Relaxed structures: P-4m2 HgCdTe2(001) [zincblende (100)] on Pm-3m BaSnO3(100)

4 cells of HgCdTe2(001) on 5 of BaSnO3(100), with [010] along [012]; the film is strained by +0.0% and +0.0% in the plane and +0.0% along its normal. The learned potential PET-MAD placed the film on the substrate, for up to three pairs of terminations. DFT then relaxed up to 6 Å on each side of the interface, with the rest of the substrate held and the rest of the film rigid, and the same atoms of each slab alone.

The interface (25 Ba, 16 Cd, 16 Hg, 75 O, 25 Sn and 32 Te atoms), relaxed in r2SCAN+rVV10:
189
Lattice="4.1233 8.2465 0 -8.2465 4.1233 0 0 0 57.6" pbc="T T F"
O -2.065 2.06 6.524
O -6.188 6.183 6.524
O -2.065 6.183 6.524
O 2.059 6.183 6.524
O -2.065 10.307 6.524
Ba -8.245 4.122 6.648
Ba -4.122 4.122 6.648
Ba 0.001 4.122 6.648
Ba -4.122 8.245 6.648
Ba 0.001 8.245 6.648
Sn -2.063 2.059 8.563
O 0 2.06 8.584
O -6.184 4.122 8.584
O -2.061 4.122 8.584
Sn -6.186 6.183 8.563
O -4.123 6.183 8.584
Sn -2.063 6.183 8.563
O 0 6.183 8.584
Sn 2.061 6.183 8.563
O -6.184 8.245 8.584
O -2.061 8.245 8.584
O 2.062 8.245 8.584
O -4.123 10.307 8.584
Sn -2.063 10.306 8.563
O 0 10.307 8.584
O -2.063 2.062 10.634
O -6.186 6.185 10.634
O -2.063 6.185 10.634
O 2.061 6.185 10.634
O -2.063 10.309 10.634
Ba -4.126 4.12 10.663
Ba -0.003 4.12 10.663
Ba -4.126 8.244 10.663
Ba -0.002 8.244 10.663
Ba 4.121 8.244 10.663
O -4.123 2.062 12.697
Sn -2.062 2.062 12.697
O 0 2.062 12.697
O -6.185 4.123 12.697
O -2.062 4.123 12.697
O 2.062 4.123 12.697
Sn -6.185 6.185 12.697
O -4.123 6.185 12.697
Sn -2.062 6.185 12.697
O 0 6.185 12.697
Sn 2.062 6.185 12.697
O -2.062 8.247 12.697
O 2.062 8.246 12.697
O -4.123 10.308 12.697
Sn -2.062 10.308 12.697
Ba 0 0 14.758
O -2.062 2.062 14.758
Ba -4.123 4.123 14.758
Ba 0 4.123 14.758
O -6.185 6.185 14.758
O -2.062 6.185 14.758
O 2.062 6.185 14.758
Ba -4.123 8.246 14.758
Ba 0 8.246 14.758
O -2.062 10.308 14.758
O -4.123 2.062 16.82
Sn -2.062 2.062 16.82
O 0 2.062 16.82
O -6.185 4.123 16.82
O -2.062 4.123 16.82
O 2.062 4.123 16.82
Sn -6.185 6.185 16.82
O -4.123 6.185 16.82
Sn -2.062 6.185 16.82
O 0 6.185 16.82
Sn 2.062 6.185 16.82
O -2.062 8.247 16.82
O 2.062 8.246 16.82
O -4.123 10.308 16.82
Sn -2.062 10.308 16.82
Ba 0 0 18.882
O -2.062 2.062 18.882
Ba -4.123 4.123 18.882
Ba 0 4.123 18.882
O -6.185 6.185 18.882
O -2.062 6.185 18.882
O 2.062 6.185 18.882
Ba -4.123 8.246 18.882
Ba 0 8.246 18.882
O -2.062 10.308 18.882
Sn -2.064 2.058 20.945
O 0.001 2.083 20.927
O -6.193 4.126 20.95
Sn -2.055 6.187 20.947
O 0 6.155 20.911
Sn 2.061 6.19 20.918
O -2.057 8.243 20.91
O 2.055 8.251 20.897
O -4.126 10.316 20.926
Sn -2.065 10.304 20.925
O -4.124 2.066 20.955
O -2.08 4.124 20.985
Sn -6.189 6.186 20.957
O -4.125 6.183 20.98
O -6.16 8.242 20.968
Ba 0.006 0.017 22.993
O -1.982 1.962 23.015
Ba -4.147 4.137 23.018
Ba -0.003 4.112 23.006
O -1.981 6.286 23.023
O 2.011 6.266 22.95
Ba -4.12 8.234 22.995
Ba 0.003 8.246 23.004
O -2.095 10.254 22.969
O -6.27 6.15 23.064
O -2.027 4.088 24.819
O 2.02 4.169 24.866
O -4.08 6.197 24.888
O -4.129 10.3 24.894
O -0.046 10.318 24.85
Sn 2.072 6.173 24.954
Sn -2.078 10.297 24.985
Sn -2.144 2.082 25.059
O -6.248 4.102 25.113
Sn -2.065 6.123 25.069
Sn -6.095 6.263 25.137
O 0.041 6.305 25.141
O 2.114 8.22 25.153
O -0.047 1.934 25.319
O -1.954 8.269 25.306
Hg 0.063 0.232 26.709
Hg -0.342 7.891 27.183
Te -1.665 5.582 27.949
Te -3.119 1.791 28.046
Te -6.127 6.504 28.036
Te -4.01 10.558 28.345
Cd 0.507 4.266 29.324
Cd -3.753 6.58 29.554
Cd -1.478 10.678 29.582
Cd 2.64 8.363 29.8
Te -0.517 2.312 31.248
Te 1.407 6.247 31.207
Te -2.56 8.512 31.224
Te -4.618 4.421 31.263
Hg -2.638 3.24 32.867
Hg -6.761 5.302 32.867
Hg -0.577 7.363 32.867
Hg -4.7 9.425 32.867
Te -1.607 5.302 34.513
Te -5.731 7.363 34.513
Te 0.454 9.425 34.513
Te -3.669 11.486 34.513
Cd 0.454 4.271 36.146
Cd -3.669 6.332 36.146
Cd 2.516 8.394 36.146
Cd -1.607 10.456 36.146
Te -0.577 2.209 37.778
Te -4.7 4.271 37.778
Te 1.485 6.332 37.778
Te -2.638 8.394 37.778
Hg -2.638 3.24 39.425
Hg -6.761 5.302 39.425
Hg -0.577 7.363 39.425
Hg -4.7 9.425 39.425
Te -1.607 5.302 41.071
Te -5.731 7.363 41.071
Te 0.454 9.425 41.071
Te -3.669 11.486 41.071
Cd 0.454 4.271 42.704
Cd -3.669 6.332 42.704
Cd 2.516 8.394 42.704
Cd -1.607 10.456 42.704
Te -0.577 2.209 44.336
Te -4.7 4.271 44.336
Te 1.485 6.332 44.336
Te -2.638 8.394 44.336
Hg -2.638 3.24 45.983
Hg -6.761 5.302 45.983
Hg -0.577 7.363 45.983
Hg -4.7 9.425 45.983
Te -1.614 5.293 47.629
Te -5.726 7.375 47.629
Te 0.458 9.436 47.629
Te -3.675 11.478 47.629
Cd 0.454 4.275 49.26
Cd -3.667 6.341 49.261
Cd 2.518 8.402 49.261
Cd -1.608 10.46 49.26
Te -0.285 2.069 50.963
Te -4.998 4.425 50.955
Te 1.187 6.487 50.955
Te -2.347 8.253 50.963
Hg -2.646 3.238 51.07
Hg -4.708 9.423 51.07

The strained slab of P-4m2 HgCdTe2(001) [zincblende (100)] alone (16 Cd, 16 Hg and 32 Te atoms), relaxed in r2SCAN+rVV10:
64
Lattice="4.1233 8.2465 0 -8.2465 4.1233 0 0 0 38.4" pbc="T T F"
Hg -6.791 5.297 7.551
Hg -0.605 7.359 7.551
Te -1.789 4.994 7.667
Te -5.609 7.662 7.669
Te 0.577 9.724 7.669
Te -3.851 11.179 7.667
Cd 0.422 4.264 9.358
Cd -3.7 6.326 9.359
Cd 2.485 8.387 9.359
Cd -1.639 10.449 9.358
Te -0.591 2.194 11.006
Te -4.742 4.269 11.005
Te 1.442 6.331 11.006
Te -2.653 8.379 11.006
Hg -2.667 3.23 12.641
Hg -6.79 5.291 12.641
Hg -0.605 7.353 12.641
Hg -4.728 9.415 12.641
Te -1.636 5.291 14.288
Te -5.759 7.353 14.288
Te 0.426 9.415 14.288
Te -3.697 11.476 14.288
Cd 0.426 4.261 15.92
Cd -3.697 6.322 15.92
Cd 2.488 8.384 15.92
Cd -1.636 10.445 15.92
Te -0.605 2.199 17.553
Te -4.728 4.261 17.553
Te 1.457 6.322 17.553
Te -2.667 8.384 17.553
Hg -2.667 3.23 19.199
Hg -6.79 5.291 19.199
Hg -0.605 7.353 19.199
Hg -4.728 9.415 19.199
Te -1.636 5.291 20.846
Te -5.759 7.353 20.846
Te 0.426 9.415 20.846
Te -3.697 11.476 20.846
Cd 0.426 4.261 22.478
Cd -3.697 6.322 22.478
Cd 2.488 8.384 22.478
Cd -1.636 10.445 22.478
Te -0.605 2.199 24.111
Te -4.728 4.261 24.111
Te 1.457 6.322 24.111
Te -2.667 8.384 24.111
Hg -2.667 3.23 25.757
Hg -6.79 5.291 25.757
Hg -0.605 7.353 25.757
Hg -4.728 9.415 25.757
Te -1.642 5.283 27.404
Te -5.755 7.364 27.404
Te 0.43 9.426 27.404
Te -3.703 11.468 27.404
Cd 0.426 4.265 29.035
Cd -3.695 6.331 29.035
Cd 2.49 8.392 29.035
Cd -1.636 10.45 29.035
Te -0.314 2.058 30.737
Te -5.026 4.415 30.73
Te 1.159 6.476 30.73
Te -2.375 8.243 30.737
Hg -2.675 3.228 30.845
Hg -4.736 9.413 30.845

The interface (25 Ba, 16 Cd, 16 Hg, 75 O, 25 Sn and 32 Te atoms), relaxed in r2SCAN+rVV10:
189
Lattice="4.1233 8.2465 0 -8.2465 4.1233 0 0 0 60.48" pbc="T T F"
Sn -2.063 2.06 7.729
O -0.001 2.059 7.71
O -6.182 4.122 7.71
O -2.059 4.122 7.71
Sn -6.187 6.184 7.729
O -4.124 6.182 7.71
Sn -2.063 6.184 7.729
O -0.001 6.182 7.71
Sn 2.06 6.184 7.729
O -6.182 8.245 7.71
O -2.059 8.245 7.71
O 2.064 8.245 7.71
O -4.124 10.306 7.71
Sn -2.063 10.307 7.729
O -0.001 10.306 7.71
Ba -4.125 4.12 9.701
Ba -0.002 4.12 9.701
Ba -4.125 8.243 9.701
Ba -0.002 8.243 9.701
Ba 4.122 8.243 9.701
O -2.062 2.061 9.755
O -6.185 6.184 9.755
O -2.062 6.184 9.755
O 2.062 6.184 9.755
O -2.062 10.307 9.755
O -4.123 2.061 11.811
Sn -2.061 2.06 11.817
O 0.001 2.061 11.811
O -6.183 4.122 11.812
O -2.059 4.122 11.812
Sn -6.184 6.183 11.817
O -4.123 6.184 11.811
Sn -2.061 6.183 11.817
O 0.001 6.184 11.811
Sn 2.062 6.183 11.817
O -6.183 8.245 11.812
O -2.059 8.245 11.812
O 2.064 8.245 11.812
O -4.122 10.308 11.811
Sn -2.061 10.306 11.817
Ba 0 0 13.871
O -2.062 2.062 13.871
Ba -4.123 4.123 13.871
Ba 0 4.123 13.871
O -6.185 6.185 13.871
O -2.062 6.185 13.871
O 2.062 6.185 13.871
Ba -4.123 8.246 13.871
Ba 0 8.246 13.871
O -2.062 10.308 13.871
O -4.123 2.062 15.933
Sn -2.062 2.062 15.933
O 0 2.062 15.933
O -6.185 4.123 15.933
O -2.062 4.123 15.933
O 2.062 4.123 15.933
Sn -6.185 6.185 15.933
O -4.123 6.185 15.933
Sn -2.062 6.185 15.933
O 0 6.185 15.933
Sn 2.062 6.185 15.933
O -2.062 8.247 15.933
O 2.062 8.246 15.933
O -4.123 10.308 15.933
Sn -2.062 10.308 15.933
Ba 0 0 17.995
O -2.062 2.062 17.995
Ba -4.123 4.123 17.995
Ba 0 4.123 17.995
O -6.185 6.185 17.995
O -2.062 6.185 17.995
O 2.062 6.185 17.995
Ba -4.123 8.246 17.995
Ba 0 8.246 17.995
O -2.062 10.308 17.995
O -4.123 2.062 20.056
Sn -2.062 2.062 20.056
O 0 2.062 20.056
O -6.185 4.123 20.056
O -2.062 4.123 20.056
O 2.062 4.123 20.056
Sn -6.185 6.185 20.056
O -4.123 6.185 20.056
Sn -2.062 6.185 20.056
O 0 6.185 20.056
Sn 2.062 6.185 20.056
O -2.062 8.247 20.056
O 2.062 8.246 20.056
O -4.123 10.308 20.056
Sn -2.062 10.308 20.056
O -2.033 2.07 22.112
Ba -8.244 4.125 22.1
Ba -4.125 4.126 22.101
Ba 0.001 4.121 22.101
O -6.187 6.185 22.122
O -2.088 6.177 22.111
O 2.067 6.157 22.113
Ba -4.127 8.246 22.099
Ba 0 8.248 22.098
O -2.067 10.338 22.113
O -4.12 2.074 24.13
O -0.005 6.175 24.131
O -2.058 8.247 24.116
O 2.059 8.248 24.116
Sn -2.05 2.062 24.181
O 0.024 2.071 24.216
O -6.189 4.143 24.225
O -2.061 4.124 24.157
Sn -6.185 6.187 24.21
O -4.148 6.18 24.207
Sn -2.076 6.186 24.177
Sn 2.057 6.181 24.181
O -6.183 8.23 24.22
O -4.123 10.309 24.156
Sn -2.057 10.315 24.183
Ba -4.082 4.039 26.147
Ba -0.051 4.22 26.145
Ba -0.003 8.247 26.08
Ba 4.052 8.2 26.129
Ba -4.055 8.299 26.126
O -2.08 2.053 26.199
O -2.046 6.19 26.194
O 2.037 6.229 26.201
O -2.036 10.262 26.204
O -6.174 6.186 26.347
Hg -6.209 6.257 28.601
Te -7.357 3.98 29.623
Te -1.206 6.026 29.622
Te -5.119 8.583 29.585
Te -2.978 2.528 29.657
Hg -0.035 8.403 29.689
Cd -0.966 1.185 31.28
Cd -5.208 3.256 31.328
Cd 1.001 5.246 31.297
Cd -3.237 7.315 31.26
Te 2.021 7.366 32.896
Te -2.107 9.368 32.898
Te -0.021 3.225 32.959
Te -4.177 5.288 32.962
Hg -2.102 4.25 34.564
Hg -6.225 6.311 34.564
Hg -0.041 8.373 34.564
Hg -4.164 10.435 34.564
Te -3.133 2.188 36.211
Te -7.256 4.25 36.211
Te -1.071 6.311 36.211
Te -5.195 8.373 36.211
Cd -1.071 1.157 37.843
Cd -5.195 3.219 37.843
Cd 0.99 5.281 37.843
Cd -3.133 7.342 37.843
Te -0.041 3.219 39.476
Te -4.164 5.281 39.476
Te 2.021 7.342 39.476
Te -2.102 9.404 39.476
Hg -2.102 4.25 41.122
Hg -6.225 6.311 41.122
Hg -0.041 8.373 41.122
Hg -4.164 10.435 41.122
Te -3.133 2.188 42.769
Te -7.256 4.25 42.769
Te -1.071 6.311 42.769
Te -5.195 8.373 42.769
Cd -1.071 1.157 44.401
Cd -5.195 3.219 44.401
Cd 0.99 5.281 44.401
Cd -3.133 7.342 44.401
Te -0.041 3.219 46.034
Te -4.164 5.281 46.034
Te 2.021 7.342 46.034
Te -2.102 9.404 46.034
Hg -2.102 4.25 47.68
Hg -6.225 6.311 47.68
Hg -0.041 8.373 47.68
Hg -4.164 10.435 47.68
Te -3.129 2.199 49.327
Te -7.262 4.241 49.327
Te -1.078 6.303 49.327
Te -5.19 8.384 49.327
Cd -1.069 1.166 50.958
Cd -5.195 3.223 50.958
Cd 0.99 5.285 50.958
Cd -3.131 7.351 50.958
Te 0.251 3.078 52.66
Te -4.462 5.435 52.652
Te 1.723 7.496 52.652
Te -1.811 9.263 52.66
Hg -2.11 4.248 52.768
Hg -4.172 10.433 52.768
